Relaxed structures from a DFT study of a vacancy of O in Si2N2O (Cmc21)

They can include metastable forms and reference structures, such as a clean host or a free molecule. Learned potentials proposed many of the starting structures, and made any amorphous part.

A periodic cell (N64O31Si64, charge +1, net moment 1 μB), relaxed in HSE06:
159
Lattice="4.4423 8.2515 -9.7118 -4.4423 -8.2515 -9.7118 -13.327 -2.7505 0" pbc="T T T"
N -1.918 -0.695 -18.667
Si -11.753 -3.59 -16.973
Si -10.484 -0.822 -16.982
Si -7.319 -0.83 -17.007
Si -1.568 -0.838 -16.974
O -13.325 -3.909 -16.757
O -8.906 -1.139 -16.819
N -11.39 -2.075 -16.236
N -6.412 -2.076 -16.242
N -2.5 -2.074 -16.243
N -6.93 0.672 -16.244
N -1.936 0.676 -16.236
Si -10.45 -4.68 -14.563
Si -7.309 -4.671 -14.577
Si -11.755 -1.926 -14.557
Si -6.022 -1.92 -14.575
Si -2.878 -1.922 -14.569
Si -10.458 0.831 -14.568
Si -7.313 0.827 -14.574
Si -1.569 0.826 -14.557
O -8.88 -4.359 -14.324
O -4.449 -1.598 -14.34
O 0.002 1.145 -14.32
O -8.886 1.152 -14.342
N -10.827 -6.188 -13.811
N -11.375 -3.436 -13.813
N -6.39 -3.429 -13.817
N -2.502 -3.431 -13.818
N -10.829 -0.68 -13.816
N -6.943 -0.68 -13.815
N -1.948 -0.684 -13.814
N -6.389 2.068 -13.816
N -2.495 2.069 -13.813
Si -7.315 -6.317 -12.158
Si -10.453 -6.338 -12.14
Si -11.75 -3.585 -12.14
Si -6.014 -3.571 -12.149
Si -2.879 -3.571 -12.148
Si -10.457 -0.831 -12.142
Si -7.317 -0.828 -12.144
Si -1.566 -0.83 -12.141
Si -6.011 1.913 -12.147
Si -2.869 1.921 -12.14
Si -1.574 4.673 -12.14
Si 1.568 4.666 -12.146
O -8.875 -6.669 -11.894
O -13.322 -3.909 -11.902
O -4.446 -3.898 -11.898
O -8.886 -1.148 -11.898
O -4.441 1.601 -11.899
O -0.002 4.358 -11.895
N -15.293 -7.575 -11.389
N -11.392 -7.573 -11.388
N -10.816 -4.825 -11.389
N -6.929 -4.824 -11.389
N -11.378 -2.075 -11.389
N -6.395 -2.071 -11.387
N -2.494 -2.071 -11.387
N -10.835 0.678 -11.388
N -6.937 0.679 -11.386
N -1.941 0.679 -11.389
N -6.39 3.427 -11.388
N -2.5 3.432 -11.387
N 1.953 6.178 -11.388
Si -16.128 -10.216 -9.733
Si -6.083 -7.464 -9.733
Si -14.931 -7.412 -9.722
Si -11.769 -7.436 -9.716
Si -10.453 -4.688 -9.715
Si -7.289 -4.663 -9.72
Si -11.75 -1.928 -9.717
Si -6.015 -1.914 -9.717
Si -2.875 -1.911 -9.718
Si -10.454 0.819 -9.717
Si -7.317 0.823 -9.716
Si -1.567 0.83 -9.716
Si -6.011 3.552 -9.72
Si -2.872 3.581 -9.715
Si -1.564 6.329 -9.716
Si 1.574 6.303 -9.721
O -13.354 -7.174 -9.464
O -8.867 -4.433 -9.456
O -4.445 -1.593 -9.479
O 0.005 1.139 -9.47
O -8.886 1.153 -9.477
O -4.451 3.909 -9.469
O 0.014 6.658 -9.474
N -11.368 -8.934 -8.961
N -10.864 -6.185 -8.961
N -11.357 -3.433 -8.961
N -6.388 -3.423 -8.957
N -2.505 -3.422 -8.959
N -10.83 -0.684 -8.961
N -6.942 -0.68 -8.957
N -1.947 -0.677 -8.96
N -6.392 2.064 -8.955
N -2.496 2.072 -8.963
N -6.962 4.805 -8.954
N -1.946 4.822 -8.962
N 1.949 4.813 -8.957
N -15.385 -8.916 -8.944
N -6.829 -6.167 -8.944
Si -10.456 -6.338 -7.298
Si -7.292 -6.327 -7.271
Si -11.746 -3.586 -7.292
Si -6.016 -3.57 -7.282
Si -2.876 -3.568 -7.284
Si -10.457 -0.831 -7.289
Si -7.317 -0.827 -7.284
Si -1.564 -0.828 -7.291
Si -6.009 1.913 -7.282
Si -2.868 1.919 -7.291
Si -1.579 4.673 -7.289
Si 1.566 4.666 -7.286
O -8.869 -6.656 -7.116
O -13.32 -3.906 -7.056
O -4.445 -3.898 -7.05
O -8.887 -1.147 -7.043
O -4.439 1.595 -7.048
O -0.006 4.361 -7.046
N -15.288 -7.568 -6.528
N -10.822 -4.831 -6.536
N -6.932 -4.821 -6.527
N -11.377 -2.077 -6.534
N -6.394 -2.069 -6.527
N -2.493 -2.066 -6.531
N -10.838 0.676 -6.532
N -6.939 0.679 -6.527
N -1.94 0.68 -6.535
N -6.38 3.426 -6.528
N -2.496 3.427 -6.535
Si -10.449 -4.68 -4.866
Si -7.309 -4.672 -4.853
Si -11.754 -1.927 -4.867
Si -6.019 -1.921 -4.855
Si -2.878 -1.922 -4.862
Si -10.459 0.831 -4.864
Si -7.317 0.826 -4.855
Si -1.567 0.827 -4.866
O -8.881 -4.356 -4.619
O -4.447 -1.597 -4.618
O 0.003 1.137 -4.611
O -8.889 1.15 -4.616
N -11.372 -3.434 -4.107
N -6.388 -3.43 -4.1
N -2.497 -3.428 -4.103
N -10.837 -0.68 -4.108
N -6.949 -0.684 -4.099
N -1.952 -0.679 -4.105
N -2.487 2.072 -4.107
Si -11.757 -3.602 -2.449
Si -10.458 -0.814 -2.446
Si -7.321 -0.833 -2.428
Si -1.566 -0.849 -2.448
O -13.325 -3.907 -2.192
O -8.899 -1.158 -2.177
N -11.404 -2.07 -1.685
N -6.391 -2.069 -1.673
N -1.922 0.682 -1.684

A periodic cell (N64O31Si64), relaxed in HSE06:
159
Lattice="4.4423 8.2515 -9.7118 -4.4423 -8.2515 -9.7118 -13.327 -2.7505 0" pbc="T T T"
N -1.923 -0.681 -18.672
Si -11.68 -3.547 -16.994
Si -10.197 -0.811 -17.007
Si -7.573 -0.812 -17.007
Si -1.533 -0.81 -16.999
O -13.269 -3.782 -16.743
N -11.162 -2.07 -16.238
N -6.606 -2.068 -16.239
N -2.436 -2.065 -16.244
N -7.028 0.68 -16.248
N -1.962 0.682 -16.245
Si -10.449 -4.681 -14.569
Si -7.305 -4.68 -14.569
Si -11.688 -1.918 -14.597
Si -6.071 -1.91 -14.601
Si -2.885 -1.904 -14.591
Si -10.448 0.841 -14.556
Si -7.327 0.84 -14.559
Si -1.546 0.83 -14.585
O -4.478 -1.597 -14.45
O 0.046 1.123 -14.428
O -8.877 -4.37 -14.327
O -8.887 1.171 -14.27
N -10.842 -6.183 -13.812
N -11.353 -3.425 -13.816
N -6.399 -3.421 -13.819
N -2.513 -3.412 -13.82
N -10.816 -0.668 -13.804
N -6.955 -0.67 -13.805
N -1.964 -0.667 -13.815
N -6.381 2.068 -13.816
N -2.449 2.078 -13.811
Si -10.451 -6.329 -12.143
Si -7.302 -6.328 -12.138
Si -11.748 -3.576 -12.148
Si -6.02 -3.57 -12.147
Si -2.877 -3.57 -12.146
Si -10.458 -0.819 -12.13
Si -7.317 -0.821 -12.132
Si -1.572 -0.829 -12.147
Si -6.005 1.921 -12.143
Si -2.854 1.921 -12.146
Si -1.577 4.682 -12.136
Si 1.564 4.682 -12.136
O -8.877 -6.65 -11.91
O -13.323 -3.898 -11.927
O -4.448 -3.886 -11.907
O -8.887 -1.137 -11.879
O -4.43 1.601 -11.919
O -0.006 4.364 -11.894
N -15.286 -7.568 -11.39
N -11.372 -7.572 -11.386
N -10.829 -4.822 -11.385
N -6.932 -4.818 -11.385
N -11.379 -2.07 -11.385
N -6.395 -2.067 -11.383
N -2.493 -2.069 -11.383
N -10.843 0.688 -11.379
N -6.933 0.685 -11.38
N -1.939 0.677 -11.384
N -6.382 3.429 -11.387
N -2.49 3.429 -11.386
N 1.937 6.192 -11.379
Si -16.156 -10.161 -9.698
Si -14.89 -7.415 -9.723
Si -11.769 -7.416 -9.721
Si -5.984 -7.417 -9.707
Si -10.45 -4.681 -9.711
Si -7.304 -4.677 -9.711
Si -11.75 -1.929 -9.712
Si -6.016 -1.923 -9.711
Si -2.874 -1.929 -9.71
Si -10.473 0.838 -9.707
Si -7.324 0.829 -9.711
Si -1.567 0.818 -9.712
Si -6.007 3.57 -9.716
Si -2.863 3.57 -9.715
Si -1.605 6.348 -9.697
Si 1.551 6.348 -9.707
O -4.408 -7.086 -9.456
O -13.329 -7.038 -9.495
O -8.877 -4.362 -9.471
O -4.445 -1.6 -9.474
O 0.004 1.132 -9.467
O -8.897 1.156 -9.471
O -4.435 3.878 -9.469
O -0.026 6.686 -9.461
N -15.177 -8.94 -8.957
N -11.478 -8.941 -8.956
N -10.83 -6.192 -8.959
N -6.932 -6.186 -8.956
N -11.368 -3.435 -8.956
N -6.377 -3.436 -8.955
N -2.504 -3.443 -8.958
N -10.84 -0.676 -8.957
N -6.947 -0.683 -8.958
N -1.949 -0.688 -8.955
N -6.396 2.068 -8.957
N -2.482 2.066 -8.958
N -6.902 4.828 -8.959
N -1.964 4.828 -8.959
N 1.913 4.827 -8.959
Si -10.486 -6.353 -7.282
Si -7.332 -6.335 -7.286
Si -11.75 -3.585 -7.285
Si -5.997 -3.59 -7.283
Si -2.845 -3.604 -7.28
Si -10.471 -0.821 -7.285
Si -7.317 -0.832 -7.285
Si -1.57 -0.838 -7.284
Si -6.01 1.913 -7.288
Si -2.865 1.912 -7.288
Si -1.635 4.709 -7.28
Si 1.547 4.7 -7.284
O -13.323 -3.903 -7.05
O -4.438 1.589 -7.059
O -8.907 -6.667 -7.041
O -4.423 -3.919 -7.028
O -8.895 -1.124 -7.038
O -0.044 4.494 -7.014
N -15.187 -7.573 -6.534
N -10.834 -4.832 -6.528
N -6.938 -4.826 -6.533
N -11.374 -2.078 -6.529
N -6.391 -2.078 -6.534
N -2.488 -2.084 -6.528
N -10.885 0.68 -6.532
N -6.933 0.674 -6.529
N -1.948 0.669 -6.527
N -6.377 3.419 -6.529
N -2.491 3.417 -6.529
Si -10.448 -4.676 -4.859
Si -7.298 -4.674 -4.858
Si -11.75 -1.926 -4.858
Si -6.018 -1.918 -4.861
Si -2.875 -1.922 -4.859
Si -10.48 0.839 -4.865
Si -7.324 0.829 -4.862
Si -1.569 0.82 -4.856
O -8.873 -4.37 -4.616
O -4.446 -1.592 -4.626
O 0.003 1.134 -4.62
O -8.901 1.152 -4.644
N -11.363 -3.429 -4.097
N -6.39 -3.423 -4.099
N -2.51 -3.43 -4.1
N -10.844 -0.67 -4.104
N -6.945 -0.678 -4.105
N -1.951 -0.683 -4.096
N -2.48 2.069 -4.098
Si -11.748 -3.576 -2.426
Si -10.462 -0.822 -2.434
Si -7.315 -0.825 -2.431
Si -1.568 -0.826 -2.424
O -13.322 -3.902 -2.192
O -8.889 -1.133 -2.197
N -11.373 -2.068 -1.668
N -6.401 -2.065 -1.665
N -1.928 0.687 -1.668

A periodic cell (N64O31Si64, charge -1, net moment 1 μB), relaxed in HSE06:
159
Lattice="4.4423 8.2515 -9.7118 -4.4423 -8.2515 -9.7118 -13.327 -2.7505 0" pbc="T T T"
N -1.847 -0.714 -18.685
Si -11.802 -3.571 -17.004
Si -10.542 -0.836 -17.035
Si -7.347 -0.829 -17.016
Si -1.523 -0.813 -17.006
O -8.939 -1.112 -16.866
O -13.325 -3.98 -16.615
N -2.496 -2.055 -16.253
N -11.38 -2.088 -16.219
N -6.444 -2.077 -16.237
N -6.919 0.667 -16.245
N -1.967 0.661 -16.207
Si -10.45 -4.673 -14.579
Si -7.306 -4.688 -14.552
Si -11.756 -1.935 -14.559
Si -6.028 -1.923 -14.574
Si -2.872 -1.917 -14.585
Si -10.465 0.821 -14.577
Si -7.309 0.826 -14.576
Si -1.574 0.818 -14.556
O -4.452 -1.605 -14.353
O -8.887 1.138 -14.356
O -8.878 -4.362 -14.326
O 0 1.131 -14.303
N -10.817 -6.183 -13.811
N -11.367 -3.438 -13.803
N -6.395 -3.428 -13.81
N -2.496 -3.425 -13.818
N -10.838 -0.681 -13.809
N -6.942 -0.679 -13.811
N -1.957 -0.685 -13.796
N -6.387 2.064 -13.814
N -2.482 2.074 -13.799
Si -7.254 -6.367 -12.092
Si -10.422 -6.34 -12.138
Si -11.738 -3.588 -12.134
Si -6.021 -3.573 -12.138
Si -2.87 -3.572 -12.147
Si -10.463 -0.823 -12.14
Si -7.316 -0.82 -12.139
Si -1.562 -0.829 -12.133
Si -6.011 1.928 -12.138
Si -2.867 1.926 -12.133
Si -1.578 4.678 -12.136
Si 1.57 4.683 -12.138
O -8.851 -6.673 -11.888
O -13.314 -3.902 -11.892
O -4.445 -3.865 -11.904
O -8.889 -1.135 -11.9
O -4.438 1.593 -11.903
O -0.005 4.357 -11.904
N -15.305 -7.58 -11.394
N -11.389 -7.563 -11.389
N -10.798 -4.824 -11.385
N -6.919 -4.823 -11.382
N -11.372 -2.074 -11.382
N -6.402 -2.064 -11.383
N -2.484 -2.07 -11.379
N -10.843 0.68 -11.383
N -6.937 0.686 -11.384
N -1.938 0.684 -11.378
N -6.379 3.435 -11.392
N -2.508 3.439 -11.376
N 1.949 6.186 -11.389
Si -16.554 -10.17 -9.717
Si -14.983 -7.469 -9.713
Si -11.796 -7.439 -9.72
Si -10.428 -4.699 -9.711
Si -7.244 -4.719 -9.702
Si -11.74 -1.931 -9.71
Si -6.02 -1.912 -9.713
Si -2.872 -1.916 -9.712
Si -10.465 0.833 -9.712
Si -7.314 0.842 -9.712
Si -1.569 0.834 -9.706
Si -6.057 3.618 -9.712
Si -2.897 3.592 -9.705
Si -1.554 6.335 -9.711
Si 1.602 6.349 -9.712
Si -5.627 -7.433 -9.616
O -13.388 -7.224 -9.468
O -4.445 -1.588 -9.488
O -8.89 1.148 -9.48
O 0.01 1.125 -9.461
O -4.47 3.92 -9.455
O 0.018 6.655 -9.469
O -8.841 -4.481 -9.444
N -15.515 -8.929 -8.955
N -11.366 -8.931 -8.962
N -10.894 -6.184 -8.961
N -11.33 -3.433 -8.959
N -6.398 -3.411 -8.953
N -2.502 -3.417 -8.954
N -10.831 -0.679 -8.957
N -6.934 -0.665 -8.954
N -1.954 -0.672 -8.951
N -6.396 2.086 -8.961
N -2.495 2.081 -8.955
N -7.059 4.817 -8.98
N -1.954 4.827 -8.955
N 1.934 4.816 -8.961
N -6.714 -6.173 -8.945
Si -10.438 -6.346 -7.309
Si -7.245 -6.339 -7.318
Si -11.73 -3.587 -7.291
Si -6.022 -3.57 -7.283
Si -2.875 -3.57 -7.282
Si -10.459 -0.819 -7.284
Si -7.311 -0.813 -7.283
Si -1.561 -0.826 -7.282
Si -6.014 1.94 -7.291
Si -2.868 1.92 -7.28
Si -1.587 4.675 -7.281
Si 1.567 4.692 -7.287
O -8.847 -6.638 -7.168
O -13.31 -3.895 -7.071
O -4.442 1.601 -7.053
O -4.448 -3.867 -7.039
O -8.884 -1.127 -7.047
O -0.01 4.38 -7.039
N -15.304 -7.579 -6.53
N -10.815 -4.839 -6.537
N -6.925 -4.826 -6.525
N -11.363 -2.078 -6.533
N -6.402 -2.064 -6.523
N -2.477 -2.069 -6.52
N -10.848 0.683 -6.528
N -6.93 0.691 -6.527
N -1.944 0.678 -6.523
N -6.376 3.448 -6.542
N -2.489 3.421 -6.517
Si -10.451 -4.683 -4.862
Si -7.304 -4.68 -4.858
Si -11.743 -1.928 -4.859
Si -6.017 -1.92 -4.854
Si -10.459 0.827 -4.855
Si -7.309 0.834 -4.854
Si -2.862 -1.919 -4.847
Si -1.567 0.825 -4.845
O -8.878 -4.37 -4.62
O -4.441 -1.608 -4.624
O 0.01 1.138 -4.635
O -8.884 1.15 -4.623
N -11.369 -3.439 -4.115
N -6.397 -3.427 -4.097
N -2.492 -3.433 -4.1
N -10.828 -0.683 -4.102
N -6.938 -0.677 -4.097
N -1.949 -0.676 -4.087
N -2.477 2.065 -4.077
Si -11.752 -3.575 -2.436
Si -10.488 -0.854 -2.413
Si -7.327 -0.824 -2.426
Si -1.551 -0.811 -2.406
O -13.314 -3.964 -2.225
O -8.897 -1.141 -2.184
N -11.416 -2.082 -1.674
N -6.39 -2.064 -1.671
N -1.847 0.685 -1.626
